Relaxed structures from a DFT study of these cases:
- a 2-atom W cluster on α-cristobalite SiO2(101) with 4.9 Si-CH3 per nm²
- a single W adatom on α-cristobalite SiO2(101) with 4.9 Si-CH3 per nm²
- a 3-atom W cluster on α-cristobalite SiO2(101) with 4.9 Si-CH3 per nm²
- a 4-atom W cluster on α-cristobalite SiO2(101) with 4.9 Si-CH3 per nm²
- a 5-atom W cluster on α-cristobalite SiO2(101) with 4.9 Si-CH3 per nm²
- a 6-atom W cluster on α-cristobalite SiO2(101) with 4.9 Si-CH3 per nm²

They can include metastable forms and reference structures, such as a clean host or a free molecule. Learned potentials proposed many of the starting structures, and made any amorphous part.

A slab (C8H32O56Si32W4), relaxed in r2SCAN+rVV10 with the first 40 atoms held:
132
Lattice="12.8567 0 0 -2.0524 12.6918 0 0 0 27.8" pbc="T T F"
H 7.08 2.814 2
H 3.353 5.987 2
H -0.375 9.16 2
H 8.755 12.333 2
H 1.73 0.184 2.474
H 10.859 3.357 2.474
H 7.132 6.53 2.474
H 3.405 9.703 2.474
O 5.86 1.102 3.332
O 2.133 4.275 3.332
O 11.262 7.448 3.332
O 7.535 10.621 3.332
Si 6.589 2.542 3.355
Si 2.862 5.715 3.355
Si -0.866 8.888 3.355
Si 8.264 12.061 3.355
Si 2.254 0.294 3.843
O 9.266 0.518 3.774
Si 11.383 3.467 3.843
O 5.539 3.691 3.774
Si 7.656 6.64 3.843
O 1.812 6.864 3.774
Si 3.929 9.813 3.843
O 10.942 10.037 3.774
O 0 2.816 3.898
O 9.129 5.989 3.898
O 5.402 9.162 3.898
O 1.675 12.335 3.898
Si 5.232 0.017 4.345
O 2.383 1.84 4.29
Si 1.505 3.19 4.345
O 11.512 5.013 4.29
Si 10.634 6.363 4.345
O 7.785 8.186 4.29
Si 6.907 9.536 4.345
O 4.058 11.359 4.29
O 7.806 2.577 4.414
O 4.078 5.75 4.414
O 0.351 8.923 4.414
O 9.48 12.096 4.414
Si 9.103 1.719 4.844
Si 5.375 4.892 4.841
Si 1.649 8.067 4.841
Si 10.778 11.239 4.843
O 10.408 2.673 4.867
O 6.68 5.847 4.867
O 2.955 9.019 4.867
O -0.774 12.192 4.867
O 5.268 0.628 5.845
O 1.546 3.809 5.842
O 10.672 6.979 5.842
O 6.961 10.161 5.838
O 8.891 1.116 6.323
O 5.163 4.284 6.318
O 1.44 7.469 6.322
O 10.566 10.639 6.323
Si 1.019 3.523 7.34
Si 10.134 6.701 7.338
O 5.671 8.461 7.337
Si 6.426 9.89 7.334
Si 4.745 0.366 7.351
O 0.276 2.091 7.355
O 9.384 5.274 7.359
O 1.941 11.63 7.39
O 11.011 0.583 7.818
Si 9.547 1.264 7.791
O 3.718 1.535 7.781
O 7.278 3.748 7.822
Si 5.818 4.434 7.785
O -0.033 4.672 7.775
O 3.557 6.939 7.819
Si 2.09 7.62 7.792
O 9.103 7.863 7.774
O -0.171 10.102 7.816
Si -1.635 10.784 7.792
O 5.388 11.046 7.764
O 9.703 2.817 8.22
O 5.986 5.996 8.19
O 2.247 9.167 8.233
O -1.482 12.333 8.233
Si 12.5 0.973 8.346
Si 8.768 4.141 8.345
Si 5.056 7.319 8.3
O 5.967 0.4 8.415
O 2.228 3.57 8.415
O 11.349 6.728 8.41
O 7.629 9.906 8.419
Si 1.311 10.494 8.363
O 8.582 0.515 8.845
O 4.844 3.711 8.844
Si -0.183 5.891 8.833
O 1.118 6.851 8.822
O 10.251 10.031 8.838
Si 3.548 2.732 8.871
Si 8.951 9.063 8.86
Si 5.225 12.239 8.859
C 12.413 1.562 10.092
C 8.695 4.707 10.099
C 4.996 7.863 10.073
C 1.205 11.036 10.122
H 11.593 2.277 10.193
H 7.883 5.425 10.228
H 4.16 8.565 10.192
H 0.39 11.75 10.248
H 0.473 2.053 10.423
H 9.619 5.189 10.425
H 5.923 8.324 10.418
H 2.123 11.498 10.485
C 3.373 2.117 10.594
C -0.338 5.301 10.581
H 4.808 6.925 10.634
C 8.787 8.436 10.584
C 5.054 11.586 10.572
H 2.581 1.374 10.696
H 11.785 4.513 10.745
H 8.014 7.674 10.685
H 1 10.158 10.746
H 4.243 10.863 10.673
H 12.211 0.727 10.767
H 8.499 3.861 10.762
H 4.308 1.657 10.92
H 0.65 4.913 10.887
H 9.733 7.994 10.903
H 5.984 11.094 10.869
H -0.622 6.176 11.186
H 3.152 2.951 11.267
H 8.557 9.253 11.272
H 4.869 12.396 11.281
W 3.856 7.703 12.566
W 1.218 6.321 12.817
W 1.822 8.466 13.198
W 3.276 5.769 13.581

A slab (C8H32O56Si32W4), relaxed in r2SCAN+rVV10 with the first 40 atoms held:
132
Lattice="12.8567 0 0 -2.0524 12.6918 0 0 0 27.8" pbc="T T F"
H 7.08 2.814 2
H 3.353 5.987 2
H -0.375 9.16 2
H 8.755 12.333 2
H 1.73 0.184 2.474
H 10.859 3.357 2.474
H 7.132 6.53 2.474
H 3.405 9.703 2.474
O 5.86 1.102 3.332
O 2.133 4.275 3.332
O 11.262 7.448 3.332
O 7.535 10.621 3.332
Si 6.589 2.542 3.355
Si 2.862 5.715 3.355
Si -0.866 8.888 3.355
Si 8.264 12.061 3.355
Si 2.254 0.294 3.843
O 9.266 0.518 3.774
Si 11.383 3.467 3.843
O 5.539 3.691 3.774
Si 7.656 6.64 3.843
O 1.812 6.864 3.774
Si 3.929 9.813 3.843
O 10.942 10.037 3.774
O 0 2.816 3.898
O 9.129 5.989 3.898
O 5.402 9.162 3.898
O 1.675 12.335 3.898
Si 5.232 0.017 4.345
O 2.383 1.84 4.29
Si 1.505 3.19 4.345
O 11.512 5.013 4.29
Si 10.634 6.363 4.345
O 7.785 8.186 4.29
Si 6.907 9.536 4.345
O 4.058 11.359 4.29
O 7.806 2.577 4.414
O 4.078 5.75 4.414
O 0.351 8.923 4.414
O 9.48 12.096 4.414
Si 9.102 1.722 4.849
Si 5.372 4.891 4.849
Si 1.646 8.066 4.844
Si 10.778 11.238 4.844
O 10.414 2.665 4.868
O 6.678 5.843 4.867
O 2.953 9.018 4.864
O -0.775 12.194 4.865
O 5.295 0.647 5.828
O 1.53 3.797 5.843
O 10.695 7.064 5.802
O 6.976 10.125 5.841
O 5.153 4.304 6.345
O 1.433 7.47 6.325
O 10.56 10.651 6.327
O 8.89 1.18 6.366
O 9.577 5.243 7.222
Si 4.75 0.375 7.316
Si 10.207 6.731 7.302
O 1.901 11.671 7.347
Si 1.06 3.576 7.368
Si 6.459 9.93 7.353
O 0.344 2.137 7.509
O 5.619 8.562 7.486
O 3.754 1.587 7.71
O 7.382 3.939 7.693
O 5.527 11.202 7.68
Si 9.549 1.334 7.826
Si 5.888 4.514 7.769
O 0.035 4.736 7.8
O 3.56 6.969 7.805
Si 2.099 7.65 7.786
O 9.113 7.811 7.814
O -0.166 10.127 7.804
Si -1.639 10.784 7.795
O 11.011 0.669 7.852
O 5.966 6.058 8.2
O 2.265 9.21 8.184
Si 8.844 4.294 8.327
O 11.437 6.818 8.349
Si 1.316 10.522 8.336
O -1.515 12.334 8.252
O 5.953 0.379 8.388
Si 12.508 0.992 8.429
O 9.658 2.86 8.37
O 2.35 3.687 8.354
Si 5.018 7.365 8.402
O 7.689 9.93 8.397
Si 3.594 2.762 8.804
O 10.287 9.989 8.838
O 8.566 0.604 8.943
O 4.988 3.668 8.882
Si -0.148 5.952 8.87
O 1.158 6.915 8.87
Si 8.968 9.044 8.876
Si 5.209 12.249 8.878
C 8.949 5.189 9.933
H 9.724 5.958 9.903
H 7.989 5.66 10.143
C 1.254 11.066 10.096
C 12.38 1.484 10.198
C 4.917 7.75 10.2
H 0.427 11.763 10.247
H 11.607 2.246 10.329
H 4.333 10.485 10.277
H 2.522 1.341 10.44
H 3.993 8.278 10.443
H 2.174 11.553 10.424
C 3.332 2.075 10.494
C 4.992 11.339 10.454
H 0.451 1.887 10.606
C -0.383 5.324 10.58
H 5.751 8.358 10.552
C 8.744 8.53 10.626
W 8.162 2.103 10.676
H 11.653 4.61 10.658
H 1.081 10.204 10.745
H 12.085 0.627 10.808
H 9.154 4.537 10.793
H 4.928 6.81 10.761
H 7.921 7.832 10.771
H 5.957 10.958 10.798
H 4.19 1.502 10.904
W 6.063 2.902 10.856
H 0.53 4.829 10.918
H 9.65 8.062 11.015
H 3.057 2.833 11.229
H 8.548 9.42 11.229
H 4.584 11.972 11.24
H -0.588 6.144 11.272
W 6.84 3.9 12.77
W 8.067 2.048 12.972

A slab (C8H32O56Si32W4), relaxed in PBEsol with the first 40 atoms held:
132
Lattice="12.8567 0 0 -2.0524 12.6918 0 0 0 27.8" pbc="T T F"
H 7.08 2.814 2
H 3.353 5.987 2
H -0.375 9.16 2
H 8.755 12.333 2
H 1.73 0.184 2.474
H 10.859 3.357 2.474
H 7.132 6.53 2.474
H 3.405 9.703 2.474
O 5.86 1.102 3.332
O 2.133 4.275 3.332
O 11.262 7.448 3.332
O 7.535 10.621 3.332
Si 6.589 2.542 3.355
Si 2.862 5.715 3.355
Si -0.866 8.888 3.355
Si 8.264 12.061 3.355
Si 2.254 0.294 3.843
O 9.266 0.518 3.774
Si 11.383 3.467 3.843
O 5.539 3.691 3.774
Si 7.656 6.64 3.843
O 1.812 6.864 3.774
Si 3.929 9.813 3.843
O 10.942 10.037 3.774
O 0 2.816 3.898
O 9.129 5.989 3.898
O 5.402 9.162 3.898
O 1.675 12.335 3.898
Si 5.232 0.017 4.345
O 2.383 1.84 4.29
Si 1.505 3.19 4.345
O 11.512 5.013 4.29
Si 10.634 6.363 4.345
O 7.785 8.186 4.29
Si 6.907 9.536 4.345
O 4.058 11.359 4.29
O 7.806 2.577 4.414
O 4.078 5.75 4.414
O 0.351 8.923 4.414
O 9.48 12.096 4.414
Si 9.106 1.718 4.855
O 10.414 2.675 4.881
Si 5.378 4.892 4.853
O 6.686 5.849 4.882
Si 1.652 8.067 4.851
O 2.961 9.021 4.882
Si 10.781 11.239 4.854
O -0.768 12.194 4.881
O 5.265 0.618 5.858
O 1.539 3.801 5.854
O 10.671 6.968 5.856
O 6.953 10.144 5.855
O 8.893 1.123 6.344
O 5.167 4.295 6.342
O 1.442 7.472 6.34
O 10.569 10.646 6.345
Si 4.748 0.362 7.375
O 0.275 2.084 7.391
Si 1.02 3.518 7.364
O 9.386 5.265 7.398
Si 10.139 6.695 7.362
O 5.664 8.451 7.399
Si 6.424 9.882 7.364
O 1.937 11.625 7.432
Si 9.549 1.265 7.822
O 3.715 1.535 7.802
Si 5.82 4.438 7.819
O -0.037 4.669 7.807
Si 2.092 7.623 7.817
O 9.102 7.862 7.795
Si -1.633 10.787 7.823
O 5.381 11.044 7.788
O 11.013 0.571 7.851
O 7.281 3.74 7.859
O 3.556 6.923 7.859
O -0.17 10.091 7.853
O 9.714 2.816 8.275
O 5.995 5.995 8.26
O 2.261 9.169 8.275
O -1.471 12.334 8.29
O 5.97 0.41 8.446
Si 12.498 0.973 8.4
O 2.23 3.578 8.444
Si 8.768 4.141 8.401
O 11.352 6.734 8.446
Si 5.047 7.314 8.375
Si 1.31 10.492 8.418
O 7.63 9.913 8.452
O 8.587 0.512 8.885
Si 3.548 2.727 8.906
O 4.849 3.708 8.885
Si -0.178 5.889 8.873
O 1.122 6.857 8.859
Si 8.951 9.058 8.895
O 10.254 10.032 8.878
Si 5.226 12.235 8.896
C 12.406 1.558 10.149
H 11.626 2.331 10.234
C 8.694 4.698 10.16
C 4.961 7.833 10.16
C 1.207 11.01 10.186
H 7.904 5.455 10.281
H 4.157 8.589 10.268
H 0.405 11.753 10.319
H 0.499 1.986 10.503
H 9.642 5.139 10.502
H 5.919 8.232 10.527
C 3.367 2.124 10.638
C -0.32 5.33 10.638
C 8.78 8.439 10.625
H 2.146 11.441 10.561
C 5.054 11.593 10.617
H 2.563 1.383 10.745
H 4.698 6.886 10.706
H 7.992 7.679 10.728
H 4.22 10.884 10.732
H 12.132 0.724 10.814
H 8.451 3.847 10.815
H 11.781 4.555 10.827
H 0.974 10.119 10.801
H 0.674 4.929 10.947
H 9.73 7.985 10.948
H 5.983 11.079 10.909
H 4.307 1.656 10.968
H -0.58 6.238 11.23
H 3.154 2.976 11.309
H 8.558 9.27 11.312
H 4.895 12.422 11.325
W 3.835 7.679 12.633
W 1.182 6.298 12.899
W 1.801 8.442 13.281
W 3.242 5.76 13.676

A slab (C8H32O56Si32W4), relaxed in rev-vdW-DF2 with the first 40 atoms held:
132
Lattice="12.8567 0 0 -2.0524 12.6918 0 0 0 27.8" pbc="T T F"
H 7.08 2.814 2
H 3.353 5.987 2
H -0.375 9.16 2
H 8.755 12.333 2
H 1.73 0.184 2.474
H 10.859 3.357 2.474
H 7.132 6.53 2.474
H 3.405 9.703 2.474
O 5.86 1.102 3.332
O 2.133 4.275 3.332
O 11.262 7.448 3.332
O 7.535 10.621 3.332
Si 6.589 2.542 3.355
Si 2.862 5.715 3.355
Si -0.866 8.888 3.355
Si 8.264 12.061 3.355
Si 2.254 0.294 3.843
O 9.266 0.518 3.774
Si 11.383 3.467 3.843
O 5.539 3.691 3.774
Si 7.656 6.64 3.843
O 1.812 6.864 3.774
Si 3.929 9.813 3.843
O 10.942 10.037 3.774
O 0 2.816 3.898
O 9.129 5.989 3.898
O 5.402 9.162 3.898
O 1.675 12.335 3.898
Si 5.232 0.017 4.345
O 2.383 1.84 4.29
Si 1.505 3.19 4.345
O 11.512 5.013 4.29
Si 10.634 6.363 4.345
O 7.785 8.186 4.29
Si 6.907 9.536 4.345
O 4.058 11.359 4.29
O 7.806 2.577 4.414
O 4.078 5.75 4.414
O 0.351 8.923 4.414
O 9.48 12.096 4.414
Si 9.104 1.715 4.861
O 10.416 2.674 4.892
Si 5.376 4.888 4.859
O 6.687 5.847 4.893
Si 1.65 8.063 4.859
O 2.963 9.019 4.892
Si 10.779 11.235 4.861
O -0.766 12.193 4.892
O 5.269 0.632 5.858
O 1.549 3.811 5.855
O 10.673 6.982 5.855
O 6.96 10.163 5.852
O 8.882 1.103 6.346
O 5.152 4.272 6.342
O 1.429 7.453 6.345
O 10.557 10.623 6.346
Si 4.736 0.365 7.37
O 0.272 2.081 7.38
Si 1.013 3.524 7.361
O 9.384 5.26 7.384
Si 10.127 6.702 7.358
O 5.664 8.444 7.356
Si 6.414 9.886 7.355
O 1.937 11.615 7.408
O 11.019 0.539 7.835
Si 9.555 1.244 7.819
O 3.69 1.532 7.798
O 7.286 3.705 7.838
Si 5.825 4.415 7.814
O -0.056 4.677 7.787
O 3.561 6.89 7.839
Si 2.096 7.599 7.82
O 9.076 7.862 7.791
O -0.165 10.056 7.838
Si -1.628 10.763 7.82
O 5.358 11.041 7.783
O 6.016 5.981 8.232
O 9.735 2.802 8.259
Si 5.06 7.3 8.341
O 2.281 9.152 8.268
O -1.448 12.319 8.266
Si 12.507 0.952 8.383
Si 8.773 4.122 8.383
O 11.34 6.749 8.45
Si 1.318 10.475 8.399
O 5.954 0.415 8.455
O 2.215 3.585 8.459
O 7.612 9.916 8.462
O 8.586 0.503 8.891
Si 3.536 2.725 8.912
O 4.849 3.7 8.891
Si -0.195 5.886 8.875
O 1.122 6.844 8.875
Si 8.937 9.057 8.901
O 10.251 10.025 8.885
Si 5.212 12.233 8.9
C 12.399 1.521 10.144
C 4.976 7.843 10.122
H 11.591 2.26 10.243
C 8.671 4.674 10.151
H 4.162 8.578 10.233
C 1.2 11.007 10.17
H 7.856 5.402 10.271
H 0.374 11.722 10.295
H 0.473 1.978 10.506
H 9.599 5.141 10.507
H 5.919 8.275 10.486
H 2.12 11.478 10.54
C 3.369 2.104 10.645
C -0.361 5.28 10.624
C 8.779 8.425 10.634
C 5.043 11.583 10.624
H 2.581 1.347 10.75
H 4.741 6.912 10.693
H 8.009 7.65 10.737
H 4.225 10.857 10.73
H 12.157 0.668 10.797
H 8.448 3.811 10.797
H 11.755 4.483 10.767
H 0.996 10.121 10.795
H 0.629 4.896 10.947
H 5.98 11.089 10.922
H 4.32 1.653 10.967
H 9.739 7.992 10.955
H -0.654 6.151 11.245
H 3.142 2.944 11.323
H 8.538 9.249 11.324
H 4.859 12.406 11.331
W 3.847 7.621 12.758
W 1.168 6.239 13.052
W 1.813 8.386 13.439
W 3.252 5.68 13.787

A slab (C8H32O56Si32W4), relaxed in PBEsol with the first 40 atoms held:
132
Lattice="12.8567 0 0 -2.0524 12.6918 0 0 0 27.8" pbc="T T F"
H 7.08 2.814 2
H 3.353 5.987 2
H -0.375 9.16 2
H 8.755 12.333 2
H 1.73 0.184 2.474
H 10.859 3.357 2.474
H 7.132 6.53 2.474
H 3.405 9.703 2.474
O 5.86 1.102 3.332
O 2.133 4.275 3.332
O 11.262 7.448 3.332
O 7.535 10.621 3.332
Si 6.589 2.542 3.355
Si 2.862 5.715 3.355
Si -0.866 8.888 3.355
Si 8.264 12.061 3.355
Si 2.254 0.294 3.843
O 9.266 0.518 3.774
Si 11.383 3.467 3.843
O 5.539 3.691 3.774
Si 7.656 6.64 3.843
O 1.812 6.864 3.774
Si 3.929 9.813 3.843
O 10.942 10.037 3.774
O 0 2.816 3.898
O 9.129 5.989 3.898
O 5.402 9.162 3.898
O 1.675 12.335 3.898
Si 5.232 0.017 4.345
O 2.383 1.84 4.29
Si 1.505 3.19 4.345
O 11.512 5.013 4.29
Si 10.634 6.363 4.345
O 7.785 8.186 4.29
Si 6.907 9.536 4.345
O 4.058 11.359 4.29
O 7.806 2.577 4.414
O 4.078 5.75 4.414
O 0.351 8.923 4.414
O 9.48 12.096 4.414
Si 9.106 1.722 4.86
O 10.421 2.667 4.884
Si 5.375 4.891 4.86
O 6.685 5.845 4.883
Si 1.649 8.065 4.856
O 2.959 9.02 4.881
Si 10.781 11.237 4.856
O -0.769 12.196 4.882
O 5.295 0.64 5.841
O 10.696 7.047 5.82
O 1.53 3.786 5.857
O 6.967 10.122 5.854
O 1.435 7.474 6.348
O 10.561 10.653 6.348
O 8.895 1.185 6.387
O 5.149 4.311 6.366
Si 4.757 0.364 7.34
O 9.586 5.218 7.266
Si 10.211 6.712 7.331
Si 1.071 3.566 7.393
Si 6.462 9.927 7.379
O 1.907 11.655 7.379
O 0.361 2.12 7.55
O 5.616 8.557 7.519
O 3.752 1.577 7.737
O 7.391 3.927 7.701
O 5.53 11.203 7.723
Si 5.898 4.518 7.793
O 0.036 4.725 7.83
O 3.565 6.95 7.838
Si 2.104 7.646 7.818
O 9.109 7.796 7.837
O -0.158 10.104 7.828
Si -1.631 10.774 7.823
O 11.026 0.656 7.876
Si 9.564 1.332 7.852
O 5.984 6.06 8.25
O 2.282 9.205 8.24
O -1.496 12.321 8.306
O 5.959 0.383 8.422
O 9.674 2.852 8.431
O 2.364 3.691 8.386
Si 8.837 4.285 8.389
O 11.439 6.814 8.391
O 7.701 9.931 8.423
Si 1.318 10.515 8.385
Si 12.519 0.982 8.482
Si 5.019 7.365 8.45
Si 3.603 2.751 8.843
O 5.004 3.664 8.917
Si -0.144 5.938 8.912
O 1.165 6.909 8.911
Si 8.973 9.028 8.908
O 10.3 9.973 8.876
Si 5.213 12.248 8.934
O 8.586 0.599 8.985
C 8.94 5.184 9.996
H 9.747 5.937 9.974
C 1.243 11.058 10.147
H 7.974 5.68 10.18
C 12.387 1.461 10.256
C 4.914 7.751 10.251
H 0.437 11.795 10.281
H 11.649 2.268 10.391
H 4.309 10.515 10.386
H 2.55 1.349 10.536
H 4.009 8.336 10.48
C 5.003 11.36 10.528
H 2.187 11.508 10.492
C 3.367 2.091 10.553
W 8.175 2.105 10.647
C -0.375 5.325 10.632
H 5.787 8.316 10.611
H 0.485 1.804 10.68
H 11.635 4.629 10.725
C 8.744 8.522 10.665
W 6.06 2.891 10.834
H 4.869 6.801 10.813
H 7.906 7.826 10.809
H 1.02 10.195 10.793
H 12.037 0.604 10.852
H 9.098 4.506 10.868
H 5.976 10.958 10.854
H 4.245 1.518 10.963
H 0.537 4.805 10.966
H 9.653 8.038 11.053
H 3.112 2.875 11.282
H -0.551 6.165 11.322
H 8.558 9.422 11.272
H 4.638 12.039 11.313
W 6.852 3.904 12.74
W 8.076 2.045 12.949

A slab (C8H32O56Si32W4), relaxed in rev-vdW-DF2 with the first 40 atoms held:
132
Lattice="12.8567 0 0 -2.0524 12.6918 0 0 0 27.8" pbc="T T F"
H 7.08 2.814 2
H 3.353 5.987 2
H -0.375 9.16 2
H 8.755 12.333 2
H 1.73 0.184 2.474
H 10.859 3.357 2.474
H 7.132 6.53 2.474
H 3.405 9.703 2.474
O 5.86 1.102 3.332
O 2.133 4.275 3.332
O 11.262 7.448 3.332
O 7.535 10.621 3.332
Si 6.589 2.542 3.355
Si 2.862 5.715 3.355
Si -0.866 8.888 3.355
Si 8.264 12.061 3.355
Si 2.254 0.294 3.843
O 9.266 0.518 3.774
Si 11.383 3.467 3.843
O 5.539 3.691 3.774
Si 7.656 6.64 3.843
O 1.812 6.864 3.774
Si 3.929 9.813 3.843
O 10.942 10.037 3.774
O 0 2.816 3.898
O 9.129 5.989 3.898
O 5.402 9.162 3.898
O 1.675 12.335 3.898
Si 5.232 0.017 4.345
O 2.383 1.84 4.29
Si 1.505 3.19 4.345
O 11.512 5.013 4.29
Si 10.634 6.363 4.345
O 7.785 8.186 4.29
Si 6.907 9.536 4.345
O 4.058 11.359 4.29
O 7.806 2.577 4.414
O 4.078 5.75 4.414
O 0.351 8.923 4.414
O 9.48 12.096 4.414
Si 9.103 1.718 4.867
O 10.422 2.666 4.894
Si 5.373 4.887 4.868
O 6.686 5.844 4.894
Si 1.647 8.062 4.861
O 2.961 9.019 4.89
Si 10.779 11.234 4.861
O -0.768 12.195 4.891
O 5.298 0.65 5.842
O 10.696 7.068 5.816
O 1.531 3.804 5.854
O 6.973 10.13 5.854
O 1.424 7.453 6.348
O 8.879 1.164 6.388
O 5.147 4.288 6.371
O 10.549 10.635 6.35
O 9.568 5.233 7.239
Si 4.745 0.374 7.338
Si 10.197 6.732 7.323
Si 1.051 3.576 7.385
Si 6.451 9.931 7.375
O 1.907 11.653 7.371
O 0.344 2.123 7.527
O 5.624 8.543 7.514
O 3.725 1.582 7.727
O 7.39 3.878 7.726
O 5.494 11.198 7.703
Si 9.564 1.311 7.85
Si 5.897 4.485 7.803
O 0.004 4.732 7.818
O 3.571 6.919 7.819
Si 2.11 7.625 7.812
O 9.086 7.812 7.834
O -0.154 10.077 7.815
Si -1.626 10.762 7.821
O 11.023 0.617 7.861
O 6.003 6.037 8.244
O 2.303 9.192 8.219
O -1.471 12.318 8.283
O 5.942 0.402 8.434
O 9.707 2.845 8.397
O 2.34 3.705 8.391
Si 8.856 4.27 8.363
O 11.422 6.829 8.394
Si 5.027 7.34 8.439
O 7.683 9.956 8.436
Si 1.326 10.497 8.37
Si 12.519 0.968 8.46
Si 3.575 2.751 8.846
O 4.99 3.647 8.935
Si -0.16 5.944 8.911
O 1.164 6.902 8.915
Si 8.957 9.045 8.916
O 10.295 9.981 8.888
Si 5.198 12.246 8.924
O 8.581 0.589 8.99
C 8.945 5.168 9.98
H 9.734 5.935 9.958
C 1.235 11.023 10.144
C 12.366 1.444 10.24
H 7.979 5.65 10.174
C 4.895 7.71 10.247
H 4.312 10.472 10.335
H 0.409 11.733 10.289
H 11.611 2.235 10.369
H 2.5 1.303 10.49
C 3.3 2.058 10.542
H 3.98 8.277 10.474
C 4.983 11.328 10.508
H 2.162 11.493 10.502
C -0.385 5.312 10.633
H 5.752 8.279 10.633
H 0.448 1.804 10.679
W 8.184 2.07 10.748
H 11.648 4.592 10.717
C 8.731 8.528 10.677
H 12.026 0.577 10.827
H 9.133 4.502 10.845
H 4.851 6.754 10.795
H 7.909 7.816 10.82
H 1.034 10.143 10.775
H 5.957 10.939 10.843
W 6.072 2.882 10.917
H 4.179 1.506 10.961
H 0.541 4.816 10.965
H 9.65 8.067 11.067
H 3.007 2.825 11.272
H -0.587 6.141 11.328
H 8.523 9.425 11.282
H 4.584 11.967 11.304
W 6.853 3.882 12.851
W 8.079 2.007 13.062

A slab (C8H32O56Si32W5, net moment 2 μB), relaxed in r2SCAN+rVV10 with the first 40 atoms held:
133
Lattice="12.8567 0 0 -2.0524 12.6918 0 0 0 27.8" pbc="T T F"
H 7.08 2.814 2
H 3.353 5.987 2
H -0.375 9.16 2
H 8.755 12.333 2
H 1.73 0.184 2.474
H 10.859 3.357 2.474
H 7.132 6.53 2.474
H 3.405 9.703 2.474
O 5.86 1.102 3.332
O 2.133 4.275 3.332
O 11.262 7.448 3.332
O 7.535 10.621 3.332
Si 6.589 2.542 3.355
Si 2.862 5.715 3.355
Si -0.866 8.888 3.355
Si 8.264 12.061 3.355
Si 2.254 0.294 3.843
O 9.266 0.518 3.774
Si 11.383 3.467 3.843
O 5.539 3.691 3.774
Si 7.656 6.64 3.843
O 1.812 6.864 3.774
Si 3.929 9.813 3.843
O 10.942 10.037 3.774
O 0 2.816 3.898
O 9.129 5.989 3.898
O 5.402 9.162 3.898
O 1.675 12.335 3.898
Si 5.232 0.017 4.345
O 2.383 1.84 4.29
Si 1.505 3.19 4.345
O 11.512 5.013 4.29
Si 10.634 6.363 4.345
O 7.785 8.186 4.29
Si 6.907 9.536 4.345
O 4.058 11.359 4.29
O 7.806 2.577 4.414
O 4.078 5.75 4.414
O 0.351 8.923 4.414
O 9.48 12.096 4.414
Si 9.103 1.718 4.843
Si 5.377 4.901 4.848
Si 1.646 8.064 4.848
Si 10.775 11.238 4.845
O 10.406 2.675 4.865
O 6.689 5.839 4.867
O 2.952 9.016 4.868
O -0.774 12.19 4.864
O 5.304 0.601 5.838
O 1.569 3.821 5.829
O 10.66 6.979 5.837
O 6.953 10.213 5.813
O 8.886 1.127 6.324
O 1.44 7.466 6.344
O 10.555 10.645 6.327
O 5.166 4.403 6.381
Si 1.046 3.54 7.326
O 5.908 8.346 7.261
Si 6.492 9.863 7.318
Si 4.792 0.397 7.351
O 0.271 2.132 7.353
Si 10.226 6.747 7.371
O 9.551 5.289 7.52
O 1.913 11.715 7.502
O 3.846 1.66 7.661
O 0.039 4.735 7.742
O 3.662 7.112 7.734
O 11.034 0.614 7.783
Si 9.551 1.246 7.79
O 7.312 3.916 7.827
Si 5.824 4.505 7.842
Si 2.161 7.673 7.774
O 9.177 7.876 7.827
O -0.162 10.136 7.776
Si -1.626 10.81 7.785
O 5.385 10.931 7.835
O 2.231 9.214 8.21
O -1.462 12.366 8.202
Si 12.511 0.997 8.338
O 9.652 2.792 8.263
O 11.534 6.882 8.326
O 7.735 9.977 8.343
O 6.041 0.404 8.371
O 2.261 3.557 8.387
Si 8.812 4.17 8.432
Si 5.108 7.481 8.394
Si 1.285 10.524 8.403
O 5.822 5.984 8.559
O 8.636 0.42 8.821
Si -0.114 5.928 8.819
Si 3.54 2.689 8.882
O 4.877 3.696 8.924
O 1.295 6.806 8.892
Si 8.994 9.104 8.883
O 10.307 10.058 8.871
Si 5.247 12.192 8.871
H 5.864 9.326 9.835
C 5.197 8.471 9.941
C 12.431 1.555 10.092
H 2.664 0.848 10.16
H 11.617 2.271 10.221
C 8.678 4.653 10.202
H 4.203 8.829 10.212
C 1.149 10.873 10.206
H 7.896 5.404 10.345
C 3.298 1.704 10.405
H 0.499 2.028 10.428
H 0.227 11.405 10.447
H 11.63 4.546 10.475
C -0.425 5.287 10.514
H 9.602 5.059 10.614
C 8.736 8.495 10.596
H 1.982 11.457 10.597
C 4.997 11.742 10.636
H 12.232 0.705 10.748
W 4.576 5.142 10.655
H 7.904 7.793 10.672
H 1.133 9.918 10.741
H 4.263 1.33 10.756
H 8.393 3.784 10.801
H 5.539 7.858 10.779
H 4.168 11.054 10.796
H 0.446 4.761 10.945
W 2.499 6.123 10.92
H 9.637 7.989 10.95
H 5.892 11.29 11.065
H 2.861 2.271 11.225
H -0.713 6.072 11.216
H 4.791 12.66 11.192
H 8.534 9.323 11.279
W 3.804 6.869 12.849
W 5.335 4.952 12.87
W 2.967 4.74 12.989
